Relaxed structures from a DFT study of N on O's site in amorphous In2O3

They can include metastable forms and reference structures, such as a clean host or a free molecule. Learned potentials proposed many of the starting structures, and made any amorphous part.

A periodic cell (In72NO107, charge -1), relaxed in HSE06:
180
Lattice="13.4364 0 0 0 13.4364 0 0 0 13.4364" pbc="T T T"
O 12.611 12.023 0.092
O 1.94 3.785 0.283
O 11.099 3.999 0.277
O 12.351 1.655 0.425
In 7.368 9.656 0.379
O 8.466 2.15 0.479
O 6.436 7.659 0.501
In 2.232 8.991 0.474
In 6.883 3.529 0.65
O 0.281 9.534 0.643
O 11.055 6.935 0.755
O 1.761 7.016 0.857
In 13.232 3.773 1.043
O 8.005 5.333 1.103
O 9.384 13.025 1.109
O 5.585 10.674 1.257
In 13.121 7.09 1.429
O 10.769 10.448 1.375
In 10.207 5.26 1.63
In 2.822 13.225 1.576
O 6.695 0.438 1.695
In 3.715 3.886 1.682
In 10.116 8.514 1.818
O 4.499 5.863 1.943
In 12.788 10.793 2.034
O 8.082 10.384 2.213
O 5.707 3.285 2.26
In 6.516 6.497 2.282
In 12.445 0.887 2.424
In 8.705 1.199 2.406
O 3.348 1.787 2.374
O 3.029 8.928 2.43
O 1.065 0.153 2.524
O 12.616 5.354 2.549
In 6.655 12.034 2.622
O 12.067 8.539 2.737
O 0.02 2.734 2.85
In 9.849 11.666 2.89
O 10.61 1.818 2.997
O 2.125 4.611 2.968
In 2.848 6.564 3.026
O 8.667 7.533 2.951
In 4.816 9.693 3.003
O 4.38 12.746 3.03
O 11.849 12.425 3.064
In 5.359 1.451 3.257
O 9.727 4.69 3.447
O 1 7.551 3.512
In 1.726 1.817 3.744
O 5.886 8.056 3.677
O 8.417 12.898 3.698
O 0.573 10.954 3.776
O 7.615 2.13 3.973
In 7.788 9.192 4.09
In 0.295 4.548 4.153
O 6.888 5.609 4.196
In 1.766 9.37 4.171
O 9.747 10.01 4.22
O 6.224 10.771 4.218
In 12.507 7.617 4.548
In 10.373 3.132 4.625
In 8.944 6.197 4.729
O 3.616 10.197 4.815
O 4.771 2.738 4.969
O 5.958 0.221 5.053
O 0.328 0.883 5.056
In 6.795 3.711 5.11
O 3.583 6.222 5.051
In 4.59 12.055 5.111
In 13.205 12.367 5.134
In 7.988 0.565 5.441
O 1.697 3.264 5.358
O 10.845 6.721 5.389
In 5.652 6.79 5.532
O 12.177 3.715 5.573
O 0.069 6.072 5.636
O 7.908 7.883 5.756
O 11.231 12.247 5.774
O 8.823 4.277 5.852
O 12.686 9.276 5.865
In 10.874 10.237 5.875
O 9.764 1.612 6.015
In 3.529 4.258 6.061
O 1.9 8.706 6.193
O 3.508 13.346 6.396
In 0.036 2.32 6.537
O 5.609 4.877 6.532
In 5.053 1.32 6.659
In 3.875 9.416 6.836
O 6.952 2.35 6.941
In 1.488 6.775 6.961
O 8.406 12.681 6.957
In 11.658 5.657 7.051
O 5.125 11.139 7.052
O 5.027 7.814 7.234
O 0.261 11.918 7.198
In 10.481 13.432 7.305
In 9.031 2.984 7.519
In 0.634 9.912 7.464
O 9.88 10 7.593
In 8.795 8.274 7.705
O 12.254 1.145 7.766
O 4.107 2.794 7.793
O 2.632 5.306 7.805
In 6.95 11.65 8.002
O 10.435 6.971 8.175
O 2.654 10.478 8.23
O 0.976 2.857 8.307
O 10.727 4.107 8.267
In 3.594 12.348 8.274
In 5.969 3.908 8.362
O 13.305 6.128 8.354
O 7.727 6.662 8.38
O 5.473 13.354 8.625
O 7.059 9.583 8.749
O 9.713 1.407 8.848
O 1.904 7.99 8.771
O 12.816 9.468 9.041
In 13.311 13.134 8.99
O 2.03 0.08 9.123
O 8.025 4.024 9.069
In 6.119 7.609 9.14
In 2.73 2.076 9.175
O 11.08 12.349 9.152
In 9.333 5.727 9.404
In 10.957 10.284 9.402
In 0.781 4.527 9.482
O 5.112 5.435 9.541
In 11.506 2.553 9.603
In 3.258 6.398 9.555
O 7.967 12.049 9.795
In 0.136 7.701 9.964
O 4.326 8.155 10.11
O 5.914 2.747 10.224
O 9.412 9.077 10.152
In 2.846 9.602 10.212
In 9.463 13.387 10.301
O 12.798 1.15 10.458
In 5.75 0.621 10.587
O 2.602 3.62 10.619
O 12.567 4.076 10.609
O 3.754 11.458 10.617
O 1.49 6.121 10.688
In 7.771 10.21 10.709
O 3.701 1.085 10.933
In 8.01 3.018 10.893
O 0.461 12.122 10.98
O 6.78 7.217 11.149
O 10.045 2.894 11.207
O 7.8 0.962 11.323
In 5.032 4.386 11.395
N 9.692 6.086 11.45
O 1.223 9.124 11.377
In 2.409 12.863 11.384
O 12.25 7.36 11.454
O 11.278 10.256 11.662
In 10.396 8.164 11.758
In 11.612 5.323 11.97
O 6.236 9.816 12.011
O 10.583 0.12 12.062
O 3.911 6.044 12.08
In 13.288 10.458 12.141
O 7.035 4.381 12.186
In 5.12 7.809 12.219
In 12.984 0.308 12.324
In 2.793 2.426 12.365
O 5.777 12.947 12.366
O 3.715 9.272 12.629
O 8.419 11.329 12.599
In 1.909 5.668 12.691
In 7.975 6.423 12.654
In 4.744 11.169 12.687
O 1.595 0.809 12.783
In 10.418 2.096 13.073
O 4.608 3.235 13.135
In 10.452 11.691 13.125
O 13.312 5.457 13.239
In 7.655 13.325 13.195
O 9.014 8.439 13.326
O 2.932 11.942 13.431
